Relaxed structures: Pnma Ni2Si(100) on P63/mmc Ti2AlN(0001)

3 cells of Ni2Si(100) on 10 of Ti2AlN(0001), with [011] along [5-4-10]; the film is strained by +2.8% and −3.9% in the plane and +1.6% along its normal. The learned potential PET-MAD placed the film on the substrate, for up to three pairs of terminations. DFT then relaxed up to 6 Å on each side of the interface, with the rest of the substrate held and the rest of the film rigid, and the same atoms of each slab alone.

The interface (20 Al, 20 N, 60 Ni, 30 Si and 40 Ti atoms), relaxed in r2SCAN+rVV10:
170
Lattice="-1.4876 7.7296 0 -8.9254 -5.1531 0 0 0 38.4" pbc="T T F"
Al -8.924 -3.438 7.043
Al -7.437 -0.862 7.043
Al -4.462 -0.862 7.043
Al -8.924 1.715 7.043
Al -5.949 1.715 7.043
Al -2.974 1.715 7.043
Al -7.437 4.291 7.043
Al -4.462 4.291 7.043
Al -1.486 4.291 7.043
Al -2.974 6.868 7.043
Ti -7.438 -4.295 9.271
Ti -8.926 -1.719 9.271
Ti -5.95 -1.719 9.271
Ti -2.975 -1.719 9.271
Ti -7.438 0.858 9.271
Ti -4.463 0.858 9.271
Ti -1.488 0.858 9.271
Ti -5.95 3.434 9.271
Ti -2.975 3.434 9.271
Ti -1.488 6.011 9.271
N -7.439 -2.576 10.442
N -4.464 -2.576 10.442
N -8.927 0.001 10.442
N -5.951 0.001 10.442
N -2.976 0.001 10.442
N -0.001 0.001 10.442
N -7.439 2.577 10.442
N -4.464 2.577 10.442
N -1.489 2.577 10.442
N -2.976 5.154 10.442
Ti -8.926 -3.435 11.604
Ti -5.951 -3.435 11.604
Ti -7.439 -0.859 11.604
Ti -4.464 -0.859 11.604
Ti -1.488 -0.859 11.604
Ti -8.926 1.718 11.604
Ti -5.951 1.718 11.604
Ti -2.976 1.718 11.604
Ti -4.464 4.294 11.604
Ti -1.488 4.294 11.604
Al -7.438 -4.294 13.81
Al -8.925 -1.718 13.81
Al -5.95 -1.718 13.81
Al -2.975 -1.718 13.81
Al -7.438 0.859 13.81
Al -4.463 0.859 13.81
Al -1.488 0.859 13.81
Al -5.95 3.435 13.81
Al -2.975 3.435 13.81
Al -1.488 6.012 13.81
Ti -8.951 -3.443 16.021
Ti -5.953 -3.428 16.02
Ti -7.445 -0.834 16.042
Ti -4.47 -0.85 16.031
Ti -2.971 6.862 16.047
Ti -8.92 1.72 16.05
Ti -5.962 1.729 16.053
Ti -2.981 1.728 16.056
Ti -4.465 4.3 16.053
Ti -1.505 4.28 16.062
N -7.454 -2.558 17.143
N -4.483 -2.558 17.194
N -8.92 -0.007 17.186
N -5.968 0.011 17.215
N -2.962 0.008 17.198
N -10.4 2.564 17.188
N -7.443 2.592 17.213
N -4.469 2.598 17.226
N -1.521 2.562 17.225
N -2.975 5.152 17.185
Ti -7.448 -4.245 18.305
Ti -8.931 -1.771 18.322
Ti -5.986 -1.72 18.345
Ti -4.458 0.869 18.338
Ti -3.019 -1.693 18.354
Ti -1.445 0.839 18.386
Ti -7.415 0.906 18.439
Ti -5.953 3.453 18.35
Ti -1.431 6.003 18.389
Ti -3.002 3.452 18.456
Ni -4.733 -0.775 20.068
Ni -8.448 -0.466 20.123
Ni -3.005 5.405 20.121
Ni -2.646 1.076 20.392
Ni -5.753 1.836 20.355
Ni -9.41 2.483 20.354
Ni -7.107 -2.525 20.625
Ni -5.266 4.465 20.599
Ni -1.685 3.448 20.684
Si -9.202 -3.407 20.752
Si -7.305 3.408 20.834
Si -6.522 -0.281 21.189
Si -3.832 2.822 21.221
Si -3.001 -1.122 21.282
Si -1.12 5.627 21.279
Ni -0.976 -0.275 21.75
Ni -7.883 1.389 21.804
Ni -4.421 0.651 22.006
Ni -5.173 -1.949 22.309
Ni -8.642 -1.209 22.376
Ni -3.217 4.828 22.415
Ni -7.656 -4.159 22.699
Ni -2.156 1.847 22.788
Ni -5.727 2.763 22.751
Ni -9.846 1.067 23.437
Ni -2.88 -0.658 23.495
Ni -6.385 0.193 23.462
Si -7.024 -2.043 23.658
Si -1.567 3.971 23.688
Si -5.091 4.843 23.679
Si -0.796 0.211 23.927
Si -7.765 1.919 23.952
Si -4.3 1.008 24.139
Ni -9.086 -2.81 24.329
Ni -3.668 3.189 24.31
Ni -7.149 4.068 24.322
Ni -4.923 -1.233 24.84
Ni -8.39 -0.348 24.842
Ni -2.917 5.649 24.851
Ni -2.361 1.161 25.318
Ni -5.909 2.034 25.314
Ni -9.35 2.863 25.294
Ni -7.143 -2.392 25.939
Ni -1.688 3.62 25.939
Ni -5.159 4.479 25.939
Si -3.018 -1.038 26.169
Si -6.489 -0.179 26.169
Si -9.96 0.679 26.169
Si -9.217 -3.186 26.545
Si -3.763 2.826 26.545
Si -7.234 3.685 26.545
Ni -0.941 -0.252 26.787
Ni -4.412 0.606 26.787
Ni -7.882 1.465 26.787
Ni -5.125 -1.803 27.322
Ni -8.596 -0.944 27.322
Ni -3.142 5.068 27.322
Ni -7.664 -4.303 27.778
Ni -2.209 1.708 27.778
Ni -5.68 2.567 27.778
Ni -2.901 -0.66 28.441
Ni -6.372 0.198 28.441
Ni -9.842 1.057 28.441
Si -7.033 -2.022 28.578
Si -1.579 3.99 28.578
Si -5.05 4.849 28.578
Ni -9.102 -2.804 29.104
Si -0.833 0.104 29.093
Si -4.304 0.963 29.093
Si -7.775 1.822 29.093
Ni -3.648 3.208 29.104
Ni -7.119 4.066 29.104
Ni -4.945 -1.308 29.826
Ni -8.416 -0.449 29.826
Ni -2.961 5.563 29.826
Ni -2.344 1.374 30.276
Ni -5.815 2.232 30.276
Ni -9.286 3.091 30.276
Ni -7.125 -2.328 30.847
Ni -1.67 3.684 30.847
Ni -5.141 4.543 30.847
Si -2.987 -0.966 30.992
Si -6.458 -0.107 30.992
Si -9.929 0.752 30.992
Si -9.213 -3.157 31.397
Ni -0.932 -0.203 31.432
Ni -4.403 0.656 31.432
Ni -7.874 1.515 31.432
Si -3.759 2.854 31.397
Si -7.23 3.713 31.397

The strained slab of Pnma Ni2Si(100) alone (60 Ni and 30 Si atoms), relaxed in r2SCAN+rVV10:
90
Lattice="-1.4876 7.7296 0 -8.9254 -5.1531 0 0 0 25.6" pbc="T T F"
Ni -5.046 -1.574 7.133
Ni -8.518 -0.716 7.133
Ni -3.063 5.297 7.133
Ni -2.368 1.226 7.44
Ni -5.839 2.085 7.44
Ni -9.31 2.944 7.44
Si -9.215 -3.157 7.979
Si -3.018 -0.964 7.97
Si -6.489 -0.105 7.969
Si -9.96 0.754 7.97
Si -3.761 2.854 7.979
Si -7.232 3.713 7.978
Ni -7.142 -2.366 8.258
Ni -1.689 3.646 8.258
Ni -5.159 4.505 8.258
Ni -0.948 -0.22 8.696
Ni -4.419 0.639 8.696
Ni -7.89 1.498 8.696
Ni -5.111 -1.7 9.494
Ni -8.583 -0.842 9.494
Ni -3.128 5.171 9.493
Ni -7.67 -4.165 9.859
Ni -2.216 1.847 9.859
Ni -5.687 2.706 9.859
Ni -2.911 -0.596 10.351
Ni -6.382 0.262 10.35
Ni -9.853 1.121 10.351
Si -7.038 -1.98 10.652
Si -1.584 4.032 10.652
Si -5.055 4.891 10.652
Si -0.829 0.228 10.926
Si -4.3 1.087 10.926
Si -7.771 1.946 10.926
Ni -9.105 -2.739 11.326
Ni -3.651 3.272 11.326
Ni -7.121 4.131 11.326
Ni -4.907 -1.109 11.87
Ni -8.378 -0.25 11.87
Ni -2.924 5.762 11.87
Ni -2.42 1.189 12.31
Ni -5.89 2.048 12.31
Ni -9.361 2.907 12.31
Ni -7.149 -2.339 12.94
Ni -1.695 3.673 12.94
Ni -5.166 4.532 12.94
Si -3.025 -0.986 13.171
Si -6.496 -0.127 13.171
Si -9.967 0.732 13.171
Si -9.223 -3.133 13.547
Si -3.769 2.879 13.547
Si -7.24 3.738 13.547
Ni -0.947 -0.2 13.788
Ni -4.418 0.659 13.788
Ni -7.889 1.518 13.788
Ni -5.132 -1.75 14.324
Ni -8.603 -0.891 14.324
Ni -3.148 5.121 14.324
Ni -7.67 -4.251 14.779
Ni -2.216 1.761 14.779
Ni -5.687 2.62 14.779
Ni -2.907 -0.608 15.443
Ni -6.378 0.251 15.443
Ni -9.849 1.11 15.443
Si -7.04 -1.969 15.579
Si -1.585 4.043 15.579
Si -5.056 4.902 15.579
Ni -9.109 -2.752 16.105
Si -0.84 0.157 16.095
Si -4.311 1.016 16.095
Si -7.782 1.875 16.095
Ni -3.654 3.26 16.105
Ni -7.125 4.119 16.105
Ni -4.951 -1.255 16.828
Ni -8.422 -0.396 16.828
Ni -2.968 5.616 16.828
Ni -2.35 1.426 17.278
Ni -5.821 2.285 17.278
Ni -9.292 3.144 17.278
Ni -7.131 -2.276 17.848
Ni -1.677 3.736 17.848
Ni -5.148 4.595 17.848
Si -2.994 -0.913 17.993
Si -6.465 -0.054 17.993
Si -9.935 0.805 17.993
Si -9.22 -3.105 18.399
Ni -0.938 -0.15 18.434
Ni -4.409 0.709 18.434
Ni -7.88 1.567 18.434
Si -3.765 2.907 18.399
Si -7.236 3.766 18.399

The interface (20 Al, 20 N, 60 Ni, 30 Si and 40 Ti atoms), relaxed in r2SCAN+rVV10:
170
Lattice="-1.4876 7.7296 0 -8.9254 -5.1531 0 0 0 38.4" pbc="T T F"
Al -8.924 -3.438 6.931
Al -7.437 -0.862 6.931
Al -4.462 -0.862 6.931
Al -8.924 1.715 6.931
Al -5.949 1.715 6.931
Al -2.974 1.715 6.931
Al -7.437 4.291 6.931
Al -4.462 4.291 6.931
Al -1.486 4.291 6.931
Al -2.974 6.868 6.931
Ti -7.438 -4.295 9.158
Ti -8.926 -1.719 9.158
Ti -5.95 -1.719 9.158
Ti -2.975 -1.719 9.158
Ti -7.438 0.858 9.158
Ti -4.463 0.858 9.158
Ti -1.488 0.858 9.158
Ti -5.95 3.434 9.158
Ti -2.975 3.434 9.158
Ti -1.488 6.011 9.158
N -7.439 -2.576 10.33
N -4.464 -2.576 10.33
N -8.927 0.001 10.33
N -5.951 0.001 10.33
N -2.976 0.001 10.33
N -0.001 0.001 10.33
N -7.439 2.577 10.33
N -4.464 2.577 10.33
N -1.489 2.577 10.33
N -2.976 5.154 10.33
Ti -8.926 -3.435 11.491
Ti -5.951 -3.435 11.491
Ti -7.439 -0.859 11.491
Ti -4.464 -0.859 11.491
Ti -1.488 -0.859 11.491
Ti -8.926 1.718 11.491
Ti -5.951 1.718 11.491
Ti -2.976 1.718 11.491
Ti -4.464 4.294 11.491
Ti -1.488 4.294 11.491
Al -7.438 -4.294 13.697
Al -8.925 -1.718 13.697
Al -5.95 -1.718 13.697
Al -2.975 -1.718 13.697
Al -7.438 0.859 13.697
Al -4.463 0.859 13.697
Al -1.488 0.859 13.697
Al -5.95 3.435 13.697
Al -2.975 3.435 13.697
Al -1.488 6.012 13.697
Ti -7.432 -0.876 15.893
Ti -4.452 -0.881 15.943
Ti -8.936 1.742 15.913
Ti -5.939 1.723 15.905
Ti -4.484 4.301 15.932
Ti -1.496 4.31 15.906
Ti -8.935 -3.455 15.953
Ti -1.489 -0.822 15.963
Ti -2.97 1.705 15.95
Ti -7.433 4.293 15.956
N -8.93 0.001 17.019
N -5.949 -0.032 17.047
N -2.963 5.194 17.041
N -7.45 -2.6 17.102
N -2.977 0.008 17.147
N -0.008 0.03 17.126
N -7.431 2.59 17.079
N -4.471 2.587 17.08
N -1.508 2.568 17.088
N -5.953 5.144 17.14
Ti -7.435 0.836 18.115
Ti -8.936 -1.729 18.169
Ti -4.509 0.861 18.206
Ti -2.984 3.487 18.159
Ti -6.008 -1.714 18.281
Ti -8.92 3.414 18.328
Ti -5.952 3.403 18.322
Ti -4.446 6.013 18.275
Ti -1.427 6.049 18.251
Ti -1.513 0.914 18.439
Ni -2.684 5.126 20.034
Ni -8.162 -0.549 20.076
Ni -4.572 -1.433 20.157
Ni -3.428 2.743 20.349
Ni -8.534 -3.142 20.368
Ni -6.004 0.502 20.391
Si -7.898 1.791 20.381
Ni -7.169 3.959 20.418
Si -0.374 -0.193 20.544
Si -3.702 0.598 20.567
Si -1.268 3.501 20.603
Si -4.835 4.485 20.64
Si -6.662 -1.865 20.985
Ni -2.421 -1.061 21.249
Ni -9.717 0.576 21.342
Ni -5.449 2.438 21.737
Ni -1.821 1.445 21.753
Ni -8.952 3.028 21.944
Ni -2.964 4.443 22.347
Ni -4.858 -2.402 22.393
Ni -8.481 -1.5 22.376
Ni -7.604 0.985 22.637
Ni -4.204 0.116 22.73
Ni -2.182 7.015 22.924
Si -3.556 2.297 23.093
Si -7.018 3.178 23.147
Si -9.001 -3.66 23.191
Si -6.274 -0.703 23.268
Si -2.802 -1.572 23.419
Si -9.717 0.178 23.526
Ni -6.918 -2.872 23.775
Ni -1.5 3.117 23.819
Ni -4.926 3.954 23.823
Ni -5.67 1.459 24.246
Ni -2.212 0.659 24.289
Ni -9.093 2.367 24.326
Ni -4.69 -1.625 24.766
Ni -8.083 -0.789 24.77
Ni -2.71 5.205 24.793
Ni -8.863 -3.264 25.405
Ni -3.409 2.748 25.405
Ni -6.88 3.607 25.405
Si -0.591 -0.323 25.635
Si -4.062 0.536 25.635
Si -7.533 1.395 25.635
Si -6.789 -2.47 26.012
Si -1.335 3.542 26.012
Si -4.806 4.401 26.012
Ni -2.665 -1.117 26.242
Ni -6.136 -0.258 26.242
Ni -9.607 0.601 26.242
Ni -1.958 1.3 26.782
Ni -5.429 2.159 26.782
Ni -8.9 3.017 26.782
Ni -4.871 -2.211 27.265
Ni -8.341 -1.352 27.265
Ni -2.887 4.66 27.265
Ni -4.169 0.175 27.875
Ni -7.64 1.034 27.875
Ni -2.185 7.046 27.875
Si -8.97 -3.61 28.014
Si -3.516 2.402 28.014
Si -6.987 3.261 28.014
Ni -6.894 -2.805 28.623
Si -2.758 -1.432 28.559
Si -6.229 -0.573 28.559
Si -9.7 0.285 28.559
Ni -1.44 3.207 28.623
Ni -4.911 4.066 28.623
Ni -2.135 0.794 29.234
Ni -5.606 1.653 29.234
Ni -9.077 2.511 29.234
Ni -4.684 -1.738 29.768
Ni -8.155 -0.879 29.768
Ni -2.7 5.133 29.768
Ni -8.858 -3.192 30.24
Ni -3.403 2.82 30.24
Ni -6.874 3.679 30.24
Si -0.543 -0.178 30.835
Si -4.014 0.681 30.835
Si -7.485 1.54 30.835
Si -6.778 -2.402 30.944
Ni -2.628 -1.04 30.943
Ni -6.099 -0.181 30.943
Ni -9.57 0.678 30.943
Si -1.324 3.61 30.944
Si -4.795 4.469 30.944
Ni -1.94 1.44 31.574
Ni -5.412 2.299 31.574
Ni -8.883 3.158 31.574

The strained slab of Pnma Ni2Si(100) alone (60 Ni and 30 Si atoms), relaxed in r2SCAN+rVV10:
90
Lattice="-1.4876 7.7296 0 -8.9254 -5.1531 0 0 0 25.6" pbc="T T F"
Ni -4.671 -1.593 6.992
Ni -8.142 -0.734 6.992
Ni -2.688 5.277 6.992
Si -6.74 -2.36 7.631
Si -0.595 -0.311 7.614
Si -4.066 0.547 7.614
Si -7.537 1.406 7.614
Si -1.285 3.652 7.631
Si -4.756 4.511 7.631
Ni -8.831 -3.234 7.663
Ni -3.376 2.778 7.663
Ni -6.847 3.637 7.663
Ni -2.661 -1.081 8.309
Ni -6.132 -0.222 8.309
Ni -9.603 0.637 8.309
Ni -1.954 1.237 8.823
Ni -5.425 2.096 8.823
Ni -8.896 2.955 8.823
Ni -4.879 -2.302 9.355
Ni -8.35 -1.443 9.355
Ni -2.896 4.569 9.355
Ni -4.177 0.139 9.934
Ni -7.648 0.998 9.934
Ni -2.193 7.01 9.934
Si -8.965 -3.639 10.056
Si -3.511 2.373 10.056
Si -6.982 3.232 10.056
Si -2.789 -1.554 10.496
Si -6.26 -0.695 10.496
Si -9.731 0.164 10.496
Ni -6.909 -2.899 10.761
Ni -1.454 3.113 10.761
Ni -4.925 3.972 10.761
Ni -2.169 0.696 11.319
Ni -5.64 1.555 11.319
Ni -9.111 2.414 11.319
Ni -4.675 -1.7 11.805
Ni -8.146 -0.841 11.805
Ni -2.692 5.171 11.805
Ni -8.869 -3.298 12.39
Ni -3.415 2.714 12.39
Ni -6.886 3.573 12.39
Si -4.068 0.502 12.62
Si -7.539 1.361 12.62
Si -2.084 7.373 12.62
Si -6.795 -2.504 12.996
Si -1.341 3.508 12.996
Si -4.811 4.367 12.996
Ni -2.671 -1.151 13.227
Ni -6.142 -0.292 13.227
Ni -9.613 0.567 13.227
Ni -1.964 1.266 13.767
Ni -5.435 2.125 13.767
Ni -8.906 2.983 13.767
Ni -4.877 -2.245 14.25
Ni -8.347 -1.386 14.25
Ni -2.893 4.626 14.25
Ni -4.175 0.141 14.86
Ni -7.646 1 14.86
Ni -2.191 7.012 14.86
Si -8.976 -3.643 14.999
Si -3.522 2.368 14.999
Si -6.993 3.227 14.999
Si -2.764 -1.466 15.544
Si -6.235 -0.607 15.544
Si -9.706 0.252 15.544
Ni -6.9 -2.839 15.608
Ni -1.446 3.173 15.608
Ni -4.917 4.032 15.608
Ni -2.141 0.76 16.219
Ni -5.612 1.619 16.219
Ni -9.083 2.478 16.219
Ni -4.69 -1.772 16.753
Ni -8.161 -0.913 16.753
Ni -2.706 5.099 16.753
Ni -8.864 -3.225 17.225
Ni -3.409 2.786 17.225
Ni -6.88 3.645 17.225
Si -0.549 -0.212 17.82
Si -4.02 0.647 17.82
Si -7.491 1.506 17.82
Si -6.784 -2.436 17.929
Ni -2.634 -1.074 17.928
Ni -6.105 -0.215 17.928
Ni -9.576 0.644 17.928
Si -1.33 3.576 17.929
Si -4.801 4.435 17.929
Ni -1.946 1.407 18.559
Ni -5.418 2.266 18.559
Ni -8.889 3.124 18.559

The interface (20 Al, 20 N, 60 Ni, 30 Si and 40 Ti atoms), relaxed in r2SCAN+rVV10:
170
Lattice="-1.4876 7.7296 0 -8.9254 -5.1531 0 0 0 38.4" pbc="T T F"
Al -8.924 -3.438 6.949
Al -7.437 -0.862 6.949
Al -4.462 -0.862 6.949
Al -8.924 1.715 6.949
Al -5.949 1.715 6.949
Al -2.974 1.715 6.949
Al -7.437 4.291 6.949
Al -4.462 4.291 6.949
Al -1.486 4.291 6.949
Al -2.974 6.868 6.949
Ti -7.438 -4.295 9.177
Ti -8.926 -1.719 9.177
Ti -5.95 -1.719 9.177
Ti -2.975 -1.719 9.177
Ti -7.438 0.858 9.177
Ti -4.463 0.858 9.177
Ti -1.488 0.858 9.177
Ti -5.95 3.434 9.177
Ti -2.975 3.434 9.177
Ti -1.488 6.011 9.177
N -7.439 -2.576 10.348
N -4.464 -2.576 10.348
N -8.927 0.001 10.348
N -5.951 0.001 10.348
N -2.976 0.001 10.348
N -0.001 0.001 10.348
N -7.439 2.577 10.348
N -4.464 2.577 10.348
N -1.489 2.577 10.348
N -2.976 5.154 10.348
Ti -8.926 -3.435 11.509
Ti -5.951 -3.435 11.509
Ti -7.439 -0.859 11.509
Ti -4.464 -0.859 11.509
Ti -1.488 -0.859 11.509
Ti -8.926 1.718 11.509
Ti -5.951 1.718 11.509
Ti -2.976 1.718 11.509
Ti -4.464 4.294 11.509
Ti -1.488 4.294 11.509
Al -7.438 -4.294 13.716
Al -8.925 -1.718 13.716
Al -5.95 -1.718 13.716
Al -2.975 -1.718 13.716
Al -7.438 0.859 13.716
Al -4.463 0.859 13.716
Al -1.488 0.859 13.716
Al -5.95 3.435 13.716
Al -2.975 3.435 13.716
Al -1.488 6.012 13.716
Ti -5.941 -3.419 15.944
Ti -7.443 -0.894 15.929
Ti -4.465 -0.843 15.927
Ti -1.474 -0.832 15.937
Ti -8.935 1.715 15.893
Ti -5.924 1.733 15.911
Ti -8.936 -3.431 15.976
Ti -2.962 1.752 15.993
Ti -4.442 4.285 15.957
Ti -1.494 4.258 15.968
N -7.406 2.589 17.005
N -4.45 -2.559 17.095
N -8.934 -0.053 17.058
N -5.963 -0.018 17.08
N -0.01 0.009 17.102
N -2.991 0.051 17.097
N -2.94 5.149 17.106
N -7.443 -2.599 17.151
N -4.451 2.608 17.171
N -1.496 2.572 17.217
Ti -2.942 -1.671 18.142
Ti -7.464 0.852 18.083
Ti -4.535 0.873 18.25
Ti -8.871 3.371 18.212
Ti -1.442 6.016 18.217
Ti -5.95 -1.728 18.281
Ti -5.945 3.47 18.291
Ti -8.924 -1.769 18.369
Ti -1.521 0.846 18.384
Ti -2.981 3.486 18.514
Ni -7.706 -0.13 20.23
Si -6.948 2.061 20.206
Ni -2.7 6.145 20.235
Si -8.711 -4.011 20.311
Ni -3.985 -0.816 20.281
Si -3.363 1.407 20.321
Si -4.518 4.877 20.299
Ni -6.445 -3.638 20.504
Si -1.009 4.655 20.462
Ni -1.456 2.496 20.659
Si -6.087 -1.478 20.828
Ni -4.947 2.863 20.832
Ni -9.186 1.747 20.888
Ni -1.93 0.183 21.521
Ni -5.599 0.633 21.512
Ni -8.223 -1.956 21.805
Ni -2.815 4.176 21.873
Ni -6.044 5.037 21.995
Ni -6.907 2.601 22.476
Ni -8.771 -4.294 22.579
Si -7.65 0.406 22.561
Ni -3.457 1.789 22.599
Si -2.014 6.372 22.562
Si -3.957 -0.455 22.658
Si -6.736 -3.405 22.911
Si -1.35 2.471 22.992
Si -4.823 3.429 23.127
Ni -6.151 -1.208 23.252
Ni -9.636 -0.492 23.267
Ni -4.076 5.648 23.336
Ni -5.457 1.171 23.936
Ni -8.893 1.929 23.852
Ni -1.954 0.317 23.953
Ni -8.353 -2.478 24.346
Ni -2.878 3.563 24.373
Ni -6.442 4.409 24.381
Ni -4.189 -0.877 24.921
Ni -7.66 -0.025 24.895
Ni -2.171 6.007 24.906
Si -8.957 -4.669 25.15
Si -3.54 1.344 25.165
Si -7.025 2.198 25.163
Si -6.259 -1.661 25.553
Si -9.73 -0.802 25.553
Si -4.276 5.21 25.553
Ni -6.912 -3.873 25.784
Ni -1.457 2.139 25.784
Ni -4.928 2.998 25.784
Ni -2.164 -0.308 26.381
Ni -5.635 0.551 26.381
Ni -9.106 1.41 26.381
Ni -8.165 -1.867 26.809
Ni -2.711 4.144 26.809
Ni -6.182 5.003 26.809
Ni -8.871 -4.307 27.401
Ni -3.417 1.704 27.401
Ni -6.888 2.563 27.401
Si -4.069 -0.5 27.681
Si -7.54 0.359 27.681
Si -2.085 6.371 27.681
Si -6.807 -3.553 28.068
Si -1.353 2.459 28.068
Si -4.824 3.318 28.068
Ni -6.149 -1.306 28.278
Ni -9.62 -0.447 28.278
Ni -4.166 5.564 28.278
Ni -1.969 0.27 28.842
Ni -5.44 1.129 28.842
Ni -8.911 1.988 28.842
Ni -8.343 -2.381 29.207
Ni -2.888 3.631 29.207
Ni -6.359 4.49 29.207
Ni -4.174 -0.909 29.926
Ni -7.645 -0.05 29.926
Ni -2.191 5.962 29.926
Si -8.986 -4.74 30.543
Ni -6.906 -3.911 30.48
Si -3.532 1.272 30.543
Si -7.003 2.131 30.543
Ni -1.451 2.101 30.48
Ni -4.922 2.96 30.48
Si -6.249 -1.657 30.643
Si -9.72 -0.798 30.643
Si -4.265 5.214 30.643
Ni -2.131 -0.335 31.225
Ni -5.602 0.524 31.225
Ni -9.073 1.383 31.225
Ni -8.256 -2.188 31.55
Ni -2.802 3.824 31.55
Ni -6.273 4.683 31.55

The strained slab of Pnma Ni2Si(100) alone (60 Ni and 30 Si atoms), relaxed in r2SCAN+rVV10:
90
Lattice="-1.4876 7.7296 0 -8.9254 -5.1531 0 0 0 25.6" pbc="T T F"
Si -8.92 -4.529 7.155
Ni -4.119 -0.745 7.164
Ni -7.589 0.114 7.164
Si -3.465 1.483 7.155
Si -6.936 2.343 7.155
Ni -2.135 6.126 7.164
Si -6.176 -1.506 7.606
Si -9.647 -0.648 7.606
Si -4.193 5.364 7.606
Ni -6.844 -3.721 7.709
Ni -1.389 2.29 7.709
Ni -4.86 3.149 7.709
Ni -2.07 -0.039 8.253
Ni -5.541 0.82 8.252
Ni -9.011 1.679 8.253
Ni -8.136 -1.858 8.745
Ni -2.682 4.154 8.745
Ni -6.153 5.012 8.745
Ni -8.841 -4.239 9.455
Si -4.027 -0.455 9.51
Si -7.498 0.404 9.51
Ni -3.386 1.772 9.455
Ni -6.857 2.631 9.455
Si -2.043 6.416 9.51
Si -6.765 -3.445 9.97
Si -1.311 2.567 9.97
Si -4.782 3.426 9.97
Ni -6.097 -1.232 10.159
Ni -9.568 -0.373 10.159
Ni -4.114 5.639 10.158
Ni -1.935 0.303 10.785
Ni -5.405 1.162 10.785
Ni -8.877 2.021 10.785
Ni -8.341 -2.424 11.257
Ni -2.887 3.588 11.257
Ni -6.358 4.447 11.257
Ni -4.147 -0.841 11.806
Ni -7.617 0.018 11.806
Ni -2.163 6.03 11.806
Si -8.953 -4.638 12.046
Si -3.499 1.374 12.046
Si -6.97 2.233 12.046
Si -6.224 -1.624 12.441
Si -9.695 -0.765 12.441
Si -4.241 5.247 12.441
Ni -6.877 -3.836 12.672
Ni -1.423 2.176 12.672
Ni -4.894 3.035 12.672
Ni -2.13 -0.271 13.269
Ni -5.601 0.588 13.269
Ni -9.072 1.446 13.269
Ni -4.66 -2.689 13.697
Ni -8.131 -1.83 13.697
Ni -2.676 4.181 13.697
Ni -8.837 -4.271 14.289
Ni -3.382 1.741 14.289
Ni -6.853 2.6 14.289
Si -4.034 -0.463 14.569
Si -7.505 0.396 14.569
Si -2.051 6.408 14.569
Si -6.773 -3.516 14.956
Si -1.319 2.496 14.956
Si -4.79 3.355 14.956
Ni -6.115 -1.269 15.166
Ni -9.585 -0.41 15.166
Ni -4.131 5.601 15.166
Ni -1.934 0.307 15.73
Ni -5.405 1.166 15.73
Ni -8.876 2.025 15.73
Ni -8.308 -2.344 16.095
Ni -2.854 3.668 16.095
Ni -6.325 4.527 16.095
Ni -4.14 -0.872 16.814
Ni -7.611 -0.013 16.814
Ni -2.156 5.999 16.814
Si -8.952 -4.703 17.431
Ni -6.871 -3.874 17.369
Si -3.497 1.309 17.431
Ni -1.417 2.138 17.369
Si -6.968 2.168 17.431
Ni -4.888 2.997 17.369
Si -6.214 -1.62 17.531
Si -9.685 -0.761 17.531
Si -4.231 5.251 17.531
Ni -2.097 -0.298 18.113
Ni -5.568 0.561 18.113
Ni -9.039 1.42 18.113
Ni -8.221 -2.151 18.438
Ni -2.767 3.861 18.438
Ni -6.238 4.72 18.438
